Relaxed structures from a DFT study of the reaction H* + H* → H2(g) (recombinative desorption) at two bonded surface atoms (Ga-H and N-H) on otherwise clean GaN(11-20)

They can include metastable forms and reference structures, such as a clean host or a free molecule. Learned potentials proposed many of the starting structures, and made any amorphous part.

A slab (Ga40H18N40), relaxed in r2SCAN+rVV10 with the first 32 atoms held:
98
Lattice="11.0051 0 0 0 10.3482 0 0 0 22.5" pbc="T T F"
H 3.844 2.071 6
H 9.347 2.071 6
H 1.658 4.658 6
H 7.161 4.658 6
H 3.844 7.245 6
H 9.347 7.245 6
H 1.658 9.832 6
H 7.161 9.832 6
H 1.394 2.281 6.458
H 6.897 2.281 6.458
H 4.109 4.868 6.458
H 9.611 4.868 6.458
H 1.394 7.455 6.458
H 6.897 7.455 6.458
H 4.109 10.042 6.458
H 9.611 10.042 6.458
Ga 0.917 0 7.284
Ga 6.42 0 7.284
N 0.917 1.949 7.284
N 6.42 1.949 7.284
Ga 4.585 2.587 7.284
Ga 10.088 2.587 7.284
N 4.585 4.536 7.284
N 10.088 4.536 7.284
Ga 0.917 5.174 7.284
Ga 6.42 5.174 7.284
N 0.917 7.123 7.284
N 6.42 7.123 7.284
Ga 4.585 7.761 7.284
Ga 10.088 7.761 7.284
N 4.585 9.71 7.284
N 10.088 9.71 7.284
Ga 3.646 0.026 8.867
Ga 9.147 0.026 8.869
N 3.686 1.973 8.89
N 9.189 1.972 8.89
Ga 1.854 2.616 8.869
Ga 7.358 2.621 8.871
N 1.819 4.561 8.893
N 7.308 4.565 8.903
Ga 3.651 5.201 8.872
Ga 9.141 5.199 8.87
N 3.685 7.145 8.89
N 9.189 7.145 8.889
Ga 1.854 7.787 8.87
Ga 7.357 7.785 8.87
N 1.816 9.734 8.89
N 7.319 9.732 8.887
Ga 4.61 2.61 10.447
N 6.435 7.154 10.448
Ga 0.9 0.029 10.455
Ga 6.414 0.027 10.457
N 0.934 1.981 10.456
N 6.443 1.978 10.459
Ga 10.098 2.615 10.459
N 4.576 4.56 10.47
N 10.066 4.564 10.455
Ga 0.896 5.205 10.455
Ga 6.418 5.207 10.509
N 0.929 7.155 10.456
Ga 4.605 7.794 10.451
Ga 10.093 7.787 10.461
N 4.569 9.744 10.452
N 10.07 9.739 10.454
Ga 3.659 5.222 12.05
Ga 3.65 0.015 12.091
Ga 9.152 0.015 12.097
N 3.668 1.974 12.061
N 9.176 1.961 12.072
Ga 1.846 2.614 12.094
Ga 7.364 2.627 12.102
N 1.845 4.561 12.068
N 7.303 4.561 12.106
Ga 9.129 5.183 12.097
N 3.66 7.147 12.059
N 9.168 7.133 12.069
Ga 1.845 7.789 12.095
Ga 7.336 7.756 12.107
N 1.831 9.734 12.064
N 7.342 9.713 12.057
Ga 0.738 0.148 13.443
Ga 6.245 0.111 13.428
Ga 4.781 2.667 13.428
Ga 10.27 2.73 13.446
Ga 0.72 5.329 13.419
Ga 4.789 7.902 13.418
Ga 10.258 7.904 13.444
N 6.437 1.925 13.633
N 4.599 4.54 13.623
N 10.078 4.538 13.633
N 0.931 7.134 13.647
N 6.42 7.122 13.634
N 4.563 9.714 13.638
N 10.077 9.717 13.646
N 0.941 1.96 13.651
Ga 6.525 5.251 13.816
H 4.104 4.796 14.477
H 7.105 4.637 15.108
